Relaxed structures from a DFT study of the asymmetric 90.0° tilt grain boundary about [110], (-1 1 0)/(0 0 -1) in bcc Mo

They can include metastable forms and reference structures, such as a clean host or a free molecule. Learned potentials proposed many of the starting structures, and made any amorphous part.

A form of the boundary (Mo324), relaxed in r2SCAN:
324
Lattice="8.9117 0 0.0007 2.2279 11.0837 0.0076 -2.2402 3.4529 51.7139" pbc="T T T"
Mo 6.688 0.035 -0.002
Mo 2.228 6.334 0.001
Mo 6.684 6.334 0.001
Mo 4.455 7.92 0.007
Mo 8.911 7.92 0.007
Mo 2.228 9.502 0.008
Mo 6.684 9.502 0.008
Mo 2.228 1.579 2.216
Mo 6.683 1.579 2.216
Mo 4.456 3.163 2.208
Mo 8.912 3.163 2.208
Mo 2.228 4.75 2.211
Mo 6.684 4.75 2.211
Mo 4.456 6.336 2.221
Mo 8.912 6.336 2.221
Mo 2.227 7.921 2.235
Mo 6.683 7.921 2.235
Mo 4.456 9.501 2.235
Mo 8.911 9.501 2.235
Mo 2.228 11.081 2.23
Mo 6.684 11.081 2.23
Mo 4.455 1.568 4.435
Mo 8.911 1.568 4.435
Mo 2.228 3.161 4.417
Mo 6.684 3.161 4.417
Mo 4.456 4.755 4.419
Mo 8.912 4.755 4.419
Mo 2.228 6.347 4.44
Mo 6.684 6.347 4.44
Mo 4.456 7.927 4.47
Mo 8.912 7.927 4.47
Mo 2.228 9.5 4.479
Mo 6.683 9.5 4.479
Mo 4.455 11.072 4.466
Mo 8.911 11.072 4.466
Mo 4.455 3.155 6.61
Mo 8.911 3.155 6.61
Mo 2.229 4.76 6.611
Mo 6.685 4.76 6.611
Mo 2.227 1.556 6.66
Mo 6.683 1.556 6.66
Mo 4.457 6.358 6.662
Mo 8.913 6.358 6.662
Mo 2.228 7.936 6.718
Mo 6.684 7.936 6.718
Mo 4.455 9.498 6.735
Mo 8.911 9.498 6.735
Mo 2.227 11.06 6.716
Mo 6.683 11.06 6.716
Mo 2.228 3.147 8.765
Mo 6.684 3.147 8.765
Mo 4.456 4.767 8.766
Mo 8.912 4.767 8.766
Mo 0 1.547 8.863
Mo 4.456 1.547 8.863
Mo 2.227 6.366 8.866
Mo 6.683 6.367 8.866
Mo 4.455 7.929 9.002
Mo 8.911 7.928 9.002
Mo 4.455 11.07 9.001
Mo 8.911 11.07 9.001
Mo 2.227 9.499 9.051
Mo 6.683 9.499 9.051
Mo 4.457 3.236 10.866
Mo 8.912 3.236 10.866
Mo 2.229 4.675 10.87
Mo 6.685 4.675 10.87
Mo 2.228 1.709 11.083
Mo 6.684 1.709 11.083
Mo 4.455 6.204 11.088
Mo 8.911 6.204 11.088
Mo 2.228 7.801 11.285
Mo 6.684 7.801 11.285
Mo 2.225 11.196 11.281
Mo 6.681 11.196 11.281
Mo 4.455 9.5 11.351
Mo 8.91 9.5 11.351
Mo -0.005 2.695 13.263
Mo 4.451 2.695 13.263
Mo 2.225 5.228 13.265
Mo 6.681 5.228 13.265
Mo 4.453 7.411 13.316
Mo 8.909 7.411 13.317
Mo 2.226 9.502 13.327
Mo 6.681 9.502 13.327
Mo 4.454 11.592 13.315
Mo 8.91 11.592 13.315
Mo 2.225 2.849 14.754
Mo 6.681 2.849 14.754
Mo 4.452 5.075 14.754
Mo 8.908 5.075 14.754
Mo 2.225 7.309 14.825
Mo 6.681 7.309 14.825
Mo 2.225 11.698 14.824
Mo 6.681 11.698 14.824
Mo 4.453 9.504 14.852
Mo 8.909 9.504 14.852
Mo -0.003 2.865 16.372
Mo 4.453 2.865 16.372
Mo 2.225 5.059 16.373
Mo 6.68 5.059 16.373
Mo 4.453 7.274 16.409
Mo 8.909 7.274 16.409
Mo 2.225 9.504 16.436
Mo 6.68 9.504 16.436
Mo 4.453 11.734 16.409
Mo 8.908 11.734 16.408
Mo 2.225 2.858 17.932
Mo 6.68 2.858 17.932
Mo 4.452 5.066 17.932
Mo 8.908 5.066 17.933
Mo 2.225 7.283 17.963
Mo 6.68 7.283 17.963
Mo 4.452 9.504 17.98
Mo 8.908 9.504 17.98
Mo 2.225 11.724 17.963
Mo 6.68 11.724 17.962
Mo -0.004 2.854 19.541
Mo 4.452 2.854 19.541
Mo 2.225 5.069 19.541
Mo 6.681 5.069 19.541
Mo 4.453 7.284 19.554
Mo 8.909 7.284 19.554
Mo 2.225 9.504 19.565
Mo 6.68 9.504 19.565
Mo 4.452 11.723 19.554
Mo 8.907 11.723 19.554
Mo 2.224 2.855 21.107
Mo 6.68 2.855 21.107
Mo -0.004 5.068 21.107
Mo 4.452 5.068 21.107
Mo 2.224 7.284 21.121
Mo 6.68 7.284 21.121
Mo 4.452 9.504 21.127
Mo 8.908 9.504 21.127
Mo 2.224 11.723 21.121
Mo 6.68 11.723 21.121
Mo -0.004 2.854 22.701
Mo 4.452 2.854 22.701
Mo 2.224 5.068 22.7
Mo 6.68 5.068 22.7
Mo 4.452 7.285 22.706
Mo 8.908 7.285 22.706
Mo 2.224 9.504 22.71
Mo 6.68 9.504 22.71
Mo 4.452 11.722 22.707
Mo 8.908 11.722 22.707
Mo 2.224 2.853 24.272
Mo 6.68 2.853 24.272
Mo -0.004 5.069 24.271
Mo 4.452 5.069 24.271
Mo 2.224 7.286 24.277
Mo 6.68 7.286 24.277
Mo 4.452 9.503 24.282
Mo 8.907 9.503 24.282
Mo 2.224 11.72 24.279
Mo 6.68 11.72 24.279
Mo -0.004 2.852 25.854
Mo 4.452 2.852 25.854
Mo 2.224 5.069 25.852
Mo 6.68 5.069 25.852
Mo 4.452 7.286 25.856
Mo 8.908 7.286 25.857
Mo 2.224 9.503 25.859
Mo 6.679 9.503 25.859
Mo 4.452 11.72 25.857
Mo 8.907 11.72 25.857
Mo 2.224 2.852 27.433
Mo 6.68 2.852 27.433
Mo -0.004 5.068 27.43
Mo 4.452 5.068 27.43
Mo 2.224 7.285 27.435
Mo 6.679 7.285 27.435
Mo 4.452 9.503 27.44
Mo 8.907 9.503 27.44
Mo 2.224 11.719 27.44
Mo 6.679 11.719 27.44
Mo -0.005 2.849 29.005
Mo 4.451 2.849 29.005
Mo 2.223 5.068 29.002
Mo 6.679 5.068 29.002
Mo -0.004 7.287 29.006
Mo 4.451 7.287 29.006
Mo 2.223 9.504 29.011
Mo 6.679 9.503 29.011
Mo 4.452 11.717 29.011
Mo 8.908 11.717 29.011
Mo 2.223 2.848 30.591
Mo 6.679 2.848 30.591
Mo -0.005 5.068 30.584
Mo 4.451 5.068 30.584
Mo 2.223 7.288 30.591
Mo 6.679 7.288 30.591
Mo 4.451 9.504 30.605
Mo 8.907 9.504 30.605
Mo 2.223 11.716 30.604
Mo 6.679 11.716 30.604
Mo 2.223 5.067 32.147
Mo 6.679 5.067 32.147
Mo -0.004 2.848 32.158
Mo 4.452 2.848 32.158
Mo -0.005 7.287 32.158
Mo 4.451 7.287 32.158
Mo 2.223 9.502 32.17
Mo 6.679 9.502 32.17
Mo 4.452 11.717 32.171
Mo 8.907 11.717 32.171
Mo 2.223 2.847 33.749
Mo 6.679 2.847 33.749
Mo -0.005 5.067 33.732
Mo 4.451 5.067 33.732
Mo 2.223 7.288 33.749
Mo 6.679 7.288 33.748
Mo -0.005 9.505 33.779
Mo 4.451 9.505 33.78
Mo 2.223 11.714 33.78
Mo 6.679 11.714 33.78
Mo -0.005 2.838 35.303
Mo 4.451 2.838 35.303
Mo 2.223 5.067 35.276
Mo 6.679 5.067 35.276
Mo -0.005 7.297 35.302
Mo 4.451 7.297 35.302
Mo 2.223 9.512 35.338
Mo 6.679 9.512 35.338
Mo 4.451 11.707 35.34
Mo 8.907 11.707 35.34
Mo 2.223 2.873 36.888
Mo 6.679 2.873 36.888
Mo -0.005 5.068 36.86
Mo 4.45 5.068 36.86
Mo 2.223 7.263 36.887
Mo 6.678 7.263 36.887
Mo -0.005 9.496 36.958
Mo 4.451 9.496 36.958
Mo 2.223 11.722 36.958
Mo 6.679 11.722 36.958
Mo -0.006 2.979 38.397
Mo 4.45 2.979 38.397
Mo 2.222 5.069 38.384
Mo 6.678 5.07 38.384
Mo -0.005 7.16 38.395
Mo 4.451 7.16 38.395
Mo 2.222 9.344 38.447
Mo 6.678 9.344 38.447
Mo 4.452 11.876 38.449
Mo 8.908 11.876 38.449
Mo 2.222 3.375 40.43
Mo 6.678 3.375 40.43
Mo -0.007 5.072 40.361
Mo 4.449 5.072 40.361
Mo 2.219 6.771 40.427
Mo 6.675 6.77 40.427
Mo -0.008 8.368 40.624
Mo 4.448 8.368 40.624
Mo 2.22 12.863 40.629
Mo 6.676 12.863 40.629
Mo 2.219 9.896 40.842
Mo 6.675 9.896 40.842
Mo -0.009 11.336 40.846
Mo 4.447 11.336 40.846
Mo -0.007 3.502 42.711
Mo 4.449 3.502 42.711
Mo 2.22 5.072 42.661
Mo 6.676 5.072 42.661
Mo -0.008 6.643 42.709
Mo 4.448 6.643 42.709
Mo 2.22 8.205 42.845
Mo 6.676 8.205 42.845
Mo 4.447 13.025 42.849
Mo 8.903 13.025 42.849
Mo -0.009 9.805 42.945
Mo 4.447 9.805 42.945
Mo 2.219 11.424 42.947
Mo 6.675 11.424 42.947
Mo 2.221 3.511 44.996
Mo 6.677 3.511 44.996
Mo -0.008 5.073 44.977
Mo 4.448 5.073 44.977
Mo 2.219 6.635 44.994
Mo 6.675 6.635 44.994
Mo -0.009 8.214 45.05
Mo 4.447 8.214 45.05
Mo 2.219 9.812 45.101
Mo 6.675 9.812 45.101
Mo -0.008 11.416 45.101
Mo 4.448 11.416 45.101
Mo 2.221 13.015 45.052
Mo 6.677 13.015 45.052
Mo -0.007 3.499 47.246
Mo 4.449 3.499 47.246
Mo 2.22 5.072 47.232
Mo 6.676 5.072 47.232
Mo -0.008 6.644 47.242
Mo 4.447 6.644 47.242
Mo 2.219 8.224 47.272
Mo 6.675 8.224 47.272
Mo -0.008 9.817 47.293
Mo 4.447 9.817 47.293
Mo 2.219 11.41 47.295
Mo 6.675 11.41 47.295
Mo -0.008 13.003 47.277
Mo 4.448 13.003 47.277
Mo 2.22 3.49 49.482
Mo 6.676 3.49 49.482
Mo -0.008 5.071 49.477
Mo 4.448 5.071 49.477
Mo 2.221 6.651 49.477
Mo 6.676 6.651 49.477
Mo -0.008 8.235 49.49
Mo 4.447 8.236 49.49
Mo 2.219 9.821 49.501
Mo 6.675 9.821 49.501
Mo -0.009 11.408 49.503
Mo 4.447 11.408 49.503
Mo 2.22 12.992 49.496
Mo 6.676 12.992 49.496
Mo -0.012 3.453 51.706
Mo 2.22 5.07 51.704
Mo 6.676 5.07 51.704
Mo -0.008 6.651 51.705
Mo 4.448 6.651 51.705
Mo 2.22 8.238 51.71
Mo 6.676 8.238 51.71

A form of the boundary (Mo312), relaxed in r2SCAN:
312
Lattice="8.9117 0 0.0004 2.2279 11.0837 -0.0035 -0.0033 -2.8448 49.8685" pbc="T T T"
Mo 2.226 0 0.001
Mo 4.457 1.58 0.003
Mo 8.911 1.581 0.006
Mo 2.228 3.163 0.003
Mo 6.684 3.164 0.003
Mo 4.455 4.747 0.001
Mo 8.914 4.732 0
Mo 2.228 6.335 -0.001
Mo 6.686 6.321 -0.002
Mo 4.458 7.904 -0.004
Mo 8.914 7.904 -0.004
Mo 2.231 9.487 -0.007
Mo 6.685 9.488 -0.004
Mo 8.916 11.067 -0.002
Mo 4.453 0 2.229
Mo 8.914 0.003 2.234
Mo 2.23 1.58 2.232
Mo 6.682 1.579 2.236
Mo 4.456 3.162 2.228
Mo 8.912 3.161 2.225
Mo 2.227 4.748 2.217
Mo 6.684 4.746 2.218
Mo 4.456 6.335 2.21
Mo 8.912 6.335 2.211
Mo 2.227 7.923 2.214
Mo 6.684 7.921 2.214
Mo 4.455 9.504 2.224
Mo 8.912 9.506 2.219
Mo 4.455 4.739 4.426
Mo 8.911 4.74 4.43
Mo 2.228 6.332 4.414
Mo 6.683 6.335 4.413
Mo 4.455 7.927 4.423
Mo 8.912 7.926 4.428
Mo 2.228 0.005 4.476
Mo 6.684 0.008 4.474
Mo 4.456 1.579 4.478
Mo 8.91 1.576 4.476
Mo 2.22 3.151 4.457
Mo 6.691 3.154 4.455
Mo 2.22 9.513 4.452
Mo 6.691 9.516 4.453
Mo 2.223 4.732 6.626
Mo 6.686 4.728 6.626
Mo 4.455 6.333 6.609
Mo 8.911 6.334 6.602
Mo 2.225 7.939 6.625
Mo 6.687 7.935 6.625
Mo 4.456 0.009 6.73
Mo 8.91 0.02 6.731
Mo 2.226 1.576 6.731
Mo 6.685 1.565 6.732
Mo 4.456 3.135 6.681
Mo 8.91 3.157 6.709
Mo 4.455 9.533 6.68
Mo 8.913 9.511 6.709
Mo 2.184 6.334 8.745
Mo 6.726 6.334 8.745
Mo 4.455 4.705 8.777
Mo 8.911 4.755 8.843
Mo 8.91 7.913 8.841
Mo 4.455 7.963 8.776
Mo 2.22 3.152 8.937
Mo 6.689 3.155 8.936
Mo 2.221 9.512 8.934
Mo 6.69 9.515 8.935
Mo 2.225 0.003 9.02
Mo 6.685 0.001 9.022
Mo 4.458 1.579 9.021
Mo 8.909 1.581 9.025
Mo 4.454 6.336 10.738
Mo 2.196 4.934 10.923
Mo 6.716 4.939 10.924
Mo 2.19 7.728 10.92
Mo 6.716 7.733 10.919
Mo 4.455 3.329 11.158
Mo 8.91 3.453 11.181
Mo 8.912 9.219 11.176
Mo 4.456 9.339 11.153
Mo 4.47 -0.08 11.293
Mo 8.897 -0.092 11.287
Mo 2.213 1.662 11.296
Mo 6.699 1.671 11.291
Mo 8.91 6.329 12.886
Mo 2.231 -0.251 13.235
Mo 6.68 -0.254 13.223
Mo 4.452 1.826 13.234
Mo 8.915 1.829 13.222
Mo 2.228 3.944 13.18
Mo 6.683 3.943 13.18
Mo 4.456 6.325 13.181
Mo 2.227 8.715 13.179
Mo 6.683 8.715 13.179
Mo 2.19 6.329 14.549
Mo 6.72 6.329 14.549
Mo 8.911 4.109 14.624
Mo 8.912 8.548 14.623
Mo 4.458 -0.312 14.739
Mo 8.909 -0.306 14.731
Mo 2.224 1.886 14.739
Mo 6.686 1.88 14.731
Mo 4.456 4.098 14.679
Mo 4.455 8.559 14.676
Mo 4.455 6.329 16.232
Mo 8.911 6.329 16.178
Mo 2.226 -0.327 16.314
Mo 6.685 -0.334 16.304
Mo 4.456 1.901 16.315
Mo 8.909 1.908 16.304
Mo 2.224 4.129 16.253
Mo 6.686 4.131 16.252
Mo 2.225 8.527 16.251
Mo 6.686 8.528 16.253
Mo 8.91 -0.327 17.848
Mo 6.684 1.9 17.848
Mo 4.454 4.12 17.817
Mo 8.912 4.121 17.802
Mo 2.224 6.33 17.775
Mo 6.686 6.328 17.775
Mo 4.456 8.537 17.816
Mo 8.91 8.537 17.802
Mo 4.456 -0.325 17.852
Mo 2.226 1.899 17.853
Mo 2.227 -0.325 19.438
Mo 6.684 -0.326 19.434
Mo 4.455 1.898 19.438
Mo 8.91 1.9 19.434
Mo 2.226 4.117 19.413
Mo 6.683 4.116 19.413
Mo 4.455 6.329 19.405
Mo 8.911 6.329 19.394
Mo 2.227 8.541 19.411
Mo 6.684 8.54 19.412
Mo 4.456 -0.325 20.995
Mo 8.911 -0.324 20.993
Mo 2.227 1.898 20.995
Mo 6.683 1.898 20.994
Mo 4.455 4.117 20.978
Mo 8.911 4.116 20.975
Mo 2.225 6.328 20.962
Mo 6.684 6.329 20.962
Mo 4.455 8.54 20.977
Mo 8.911 8.54 20.974
Mo 2.227 -0.322 22.582
Mo 6.683 -0.323 22.58
Mo 4.455 1.896 22.583
Mo 8.911 1.897 22.582
Mo 2.227 4.113 22.573
Mo 6.684 4.114 22.573
Mo 4.455 6.328 22.567
Mo 8.911 6.328 22.564
Mo 2.227 8.543 22.57
Mo 6.683 8.543 22.571
Mo 4.455 -0.322 24.144
Mo 8.911 -0.322 24.144
Mo 2.227 1.895 24.145
Mo 6.684 1.896 24.145
Mo 4.456 4.111 24.137
Mo 8.911 4.112 24.136
Mo 2.227 6.327 24.129
Mo 6.684 6.328 24.128
Mo 4.455 8.545 24.134
Mo 8.911 8.544 24.132
Mo 2.227 -0.322 25.735
Mo 6.684 -0.322 25.734
Mo 4.455 1.895 25.739
Mo 8.911 1.896 25.739
Mo 2.227 4.111 25.731
Mo 6.683 4.111 25.73
Mo 4.455 6.327 25.723
Mo 8.912 6.327 25.722
Mo 2.228 8.545 25.724
Mo 6.683 8.545 25.724
Mo 4.455 -0.32 27.297
Mo 8.912 -0.32 27.297
Mo 2.227 1.895 27.303
Mo 6.683 1.895 27.301
Mo 4.454 4.109 27.295
Mo 8.911 4.109 27.294
Mo 2.228 6.326 27.286
Mo 6.683 6.326 27.284
Mo 4.456 8.545 27.287
Mo 8.912 8.545 27.286
Mo 2.228 -0.317 28.894
Mo 6.684 -0.317 28.89
Mo 4.454 1.894 28.906
Mo 8.913 1.895 28.906
Mo 2.228 4.106 28.892
Mo 6.683 4.106 28.889
Mo 4.455 6.325 28.874
Mo 8.911 6.324 28.873
Mo 2.227 8.547 28.875
Mo 6.683 8.547 28.873
Mo 2.228 6.323 30.433
Mo 6.684 6.324 30.429
Mo 4.455 8.549 30.434
Mo 8.911 8.548 30.43
Mo 4.455 -0.317 30.455
Mo 8.912 -0.318 30.456
Mo 2.228 1.894 30.473
Mo 6.684 1.894 30.462
Mo 4.455 4.106 30.455
Mo 8.912 4.105 30.454
Mo 4.454 6.323 32.019
Mo 8.913 6.324 32.015
Mo 2.229 8.549 32.02
Mo 6.682 8.548 32.015
Mo 2.228 -0.314 32.066
Mo 6.683 -0.315 32.052
Mo 4.452 1.895 32.093
Mo 8.915 1.893 32.093
Mo 2.227 4.101 32.065
Mo 6.684 4.102 32.05
Mo 4.453 -0.306 33.615
Mo 8.914 -0.304 33.616
Mo 6.683 1.894 33.636
Mo 4.453 4.092 33.616
Mo 8.914 4.094 33.614
Mo 2.229 6.315 33.564
Mo 6.682 6.322 33.553
Mo 8.913 8.55 33.553
Mo 4.454 8.557 33.564
Mo 2.227 1.893 33.69
Mo 4.453 6.343 35.136
Mo 8.914 6.336 35.129
Mo 2.23 8.529 35.137
Mo 6.681 8.535 35.129
Mo 2.227 -0.326 35.244
Mo 6.684 -0.336 35.191
Mo 2.228 4.114 35.243
Mo 6.683 4.125 35.188
Mo 4.418 1.893 35.318
Mo 8.948 1.894 35.319
Mo 2.224 6.394 36.646
Mo 6.687 6.396 36.633
Mo 4.459 8.476 36.644
Mo 8.908 8.474 36.633
Mo 4.455 -0.493 36.689
Mo 8.912 -0.492 36.688
Mo 6.682 1.897 36.687
Mo 4.456 4.28 36.687
Mo 8.91 4.279 36.688
Mo 2.228 1.894 36.981
Mo 4.44 6.551 38.576
Mo 8.926 6.561 38.571
Mo 2.242 8.314 38.58
Mo 6.668 8.303 38.575
Mo 6.683 -1.117 38.715
Mo 2.227 -0.996 38.691
Mo 2.229 4.769 38.686
Mo 6.683 4.893 38.71
Mo 4.423 0.489 38.949
Mo 8.948 0.494 38.948
Mo 4.422 3.284 38.944
Mo 8.943 3.289 38.945
Mo 6.684 1.887 39.13
Mo 2.229 6.642 40.843
Mo 6.681 6.644 40.846
Mo 4.453 8.222 40.845
Mo 8.914 8.22 40.847
Mo 4.448 -1.293 40.933
Mo 8.917 -1.289 40.933
Mo 4.449 5.067 40.931
Mo 8.918 5.071 40.93
Mo 2.229 0.309 41.027
Mo 2.227 3.467 41.025
Mo 6.683 0.259 41.092
Mo 4.412 1.889 41.122
Mo 8.955 1.889 41.122
Mo 6.683 3.518 41.091
Mo 8.912 6.647 43.137
Mo 4.454 6.658 43.136
Mo 2.228 8.203 43.137
Mo 6.682 8.213 43.137
Mo 2.226 -1.289 43.159
Mo 6.683 -1.311 43.187
Mo 4.452 0.288 43.243
Mo 8.914 0.283 43.243
Mo 4.452 3.495 43.241
Mo 8.915 3.49 43.242
Mo 2.228 5.065 43.159
Mo 6.683 5.088 43.187
Mo 2.228 1.889 43.265
Mo 6.683 1.889 43.259
Mo 4.447 -1.293 45.415
Mo 8.919 -1.29 45.415
Mo 2.227 0.297 45.44
Mo 6.683 0.296 45.445
Mo 2.228 3.482 45.437
Mo 6.683 3.483 45.441
Mo 4.448 5.069 45.413
Mo 8.918 5.072 45.411
Mo 2.228 6.647 45.392
Mo 6.683 6.644 45.389
Mo 4.454 8.215 45.394
Mo 8.911 8.218 45.391
Mo 4.456 1.888 45.454
Mo 8.91 1.891 45.453
Mo 2.227 -1.283 47.649
Mo 6.684 -1.282 47.644
Mo 4.454 3.477 47.649
Mo 2.226 5.062 47.643
Mo 6.683 5.061 47.64
Mo 4.456 6.644 47.632
Mo 8.909 6.642 47.635
Mo 2.225 8.22 47.633
Mo 6.685 8.222 47.638
Mo 4.454 0.302 47.654
Mo 8.912 0.3 47.653
Mo 2.227 1.888 47.656
Mo 6.683 1.888 47.657
Mo 8.912 3.475 47.651
